Relaxed structures from a DFT study of interstitial H in amorphous In-Ga-Zn oxide (In:Ga:Zn = 1:2:1)

They can include metastable forms and reference structures, such as a clean host or a free molecule. Learned potentials proposed many of the starting structures, and made any amorphous part.

A periodic cell (Ga36In18O99Zn18), relaxed in r2SCAN:
171
Lattice="12.8828 0 0 0 12.8828 0 0 0 12.8828" pbc="T T T"
O 11.275 0.135 0.029
O 0.034 10.587 0.01
O 6.117 3.526 0.062
O 3.629 5.674 0.169
O 3.344 2.838 0.359
Zn 5.098 1.857 0.661
O 12.74 5.227 0.688
O 6.344 6.502 0.74
Ga 1.142 9.255 0.674
Ga 4.618 7.211 0.815
O 9.289 6.933 0.895
In 1.716 6.376 0.958
In 8.212 10.528 1.115
O 10.285 10.188 1.164
O 8.68 1.901 1.296
Ga 9.202 3.713 1.31
In 10.914 8.196 1.323
Ga 6.242 4.736 1.403
Zn 12.207 1.079 1.516
O 2.407 10.18 1.581
Ga 2.361 12.002 1.567
O 6.985 12.136 1.722
O 0.285 8.042 1.801
Ga 5.309 11.344 1.771
O 3.25 7.512 1.999
O 0.958 0.075 2.24
Zn 3.304 3.72 2.221
O 7.879 4.66 2.191
O 3.971 12.481 2.304
O 5.887 1.688 2.403
O 10.649 3.84 2.435
Ga 12.496 4.386 2.356
Zn 7.981 6.84 2.427
Ga 7.573 0.969 2.507
O 1.742 4.876 2.476
O 5.287 9.651 2.458
O 4.949 4.692 2.701
O 12.853 2.606 2.816
O 8.18 9.266 2.862
Zn 3.439 9.166 2.989
O 11.109 0.523 3.166
Ga 1.363 1.577 3.424
O 3.029 2.235 3.44
O 6.17 7.242 3.444
O 11.123 8.128 3.431
Ga 0.053 8.48 3.617
Zn 4.598 1.132 3.798
Ga 6.523 9.043 3.784
Zn 12.622 11.958 3.76
O 12.368 5.491 3.855
O 0.622 10.199 3.912
O 8.946 6.353 4.016
O 8.146 12.808 3.954
In 10.72 2.411 4.06
O 10.875 10.906 4.098
O 8.574 2.557 4.162
Zn 8.299 4.437 4.249
Ga 5.283 5.806 4.156
Ga 9.915 12.399 4.326
In 1.527 5.613 4.39
Zn 10.796 6.298 4.514
In 9.625 9.289 4.525
O 0.799 0.557 4.822
O 1.119 7.628 4.931
O 3.322 9.437 4.95
O 5.941 10.498 4.907
O 3.632 6.021 4.994
O 6.628 5.174 5.318
O 7.659 8.702 5.441
O 3.833 12.625 5.45
O 5.7 1.867 5.466
O 10.054 0.736 5.73
In 7.815 1.148 5.689
O 1.476 3.974 5.657
Ga 4.305 10.836 5.705
In 1.286 9.864 5.84
O 11.495 2.961 5.932
In 8.229 6.71 6.001
O 10.252 7.774 5.988
O 9.364 4.92 6.12
O 9.051 11.025 6.051
Ga 2.01 0.41 6.186
Ga 7.249 10.657 6.185
Zn 6.468 3.571 6.442
In 3.007 7.475 6.369
Ga 4.874 0.816 6.782
O 1.435 11.695 6.822
O 6.563 12.452 6.761
Ga 0.176 3.521 6.894
In 3.154 3.842 6.874
Ga 11.355 1.155 7.021
O 3.115 1.658 7
O 12.425 9.58 7.04
O 7.826 2.477 7.3
O 0.31 1.614 7.38
Ga 10.181 3.909 7.376
Ga 11.002 8.532 7.458
O 2.313 9.011 7.472
O 5.025 3.874 7.635
O 4.434 10.727 7.551
O 2.925 5.882 7.679
O 11.353 12.276 7.736
O 11.924 4.745 7.774
Ga 9.732 11.385 7.758
O 7.111 10.023 7.934
O 7.759 6.896 8.133
O 10.412 2.225 8.208
O 1.626 3.751 8.434
In 0.085 11.147 8.363
O 10.002 9.708 8.546
O 5.133 0.724 8.712
Ga 7.071 8.455 8.691
Ga 3.213 10.096 8.837
In 5.979 11.652 8.799
O 11.055 7.368 8.909
O 8.679 12.411 8.886
In 8.607 1.621 9.066
O 9.44 4.471 9.103
Zn 5.209 4.856 9.18
Ga 11.992 5.844 9.226
In 1.106 1.842 9.292
Ga 2.218 5.344 9.364
O 1.91 11.285 9.426
Ga 8.337 5.816 9.579
O 0.802 6.525 9.653
O 2.918 8.52 9.91
O 5.978 8.294 10.089
Ga 4.48 1.549 10.205
O 3.926 5.86 10.229
O 0.025 9.525 10.151
O 4.448 10.734 10.234
O 12.846 0.066 10.272
O 12.396 2.768 10.331
O 6.825 5.023 10.258
O 2.67 1.381 10.517
Ga 1.205 8.142 10.471
In 10.867 8.823 10.453
O 4.757 3.351 10.631
Zn 10.333 3.551 10.598
Ga 4.304 7.595 10.643
O 6.925 11.141 10.588
Zn 8.834 11.475 10.622
O 7.362 1.907 10.675
O 11.465 5.237 10.903
O 10.078 1.664 11.015
O 8.901 6.903 10.963
O 1.966 4.396 11.088
O 10.514 10.727 11.133
Ga 6.638 3.453 11.2
In 0.96 11.416 11.23
Ga 11.872 1.207 11.36
Ga 5.877 9.793 11.557
Zn 3.928 11.939 11.637
O 5.063 0.761 11.836
In 0.103 4.039 11.898
Ga 3.613 4.233 11.91
Zn 6.668 12.557 12.08
Ga 10.21 6.113 12.159
O 11.284 7.699 12.187
O 1.526 7.947 12.305
O 4.658 8.369 12.258
Zn 2.087 1.551 12.421
O 9.607 4.337 12.492
Zn 7.717 7.41 12.5
O 7.414 9.271 12.546
O 8.52 12.157 12.477
Zn 9.288 1.008 12.628
O 2.304 12.425 12.595
O 0.196 2.033 12.749
O 5.266 11.119 12.807
Ga 11.118 11.194 12.797
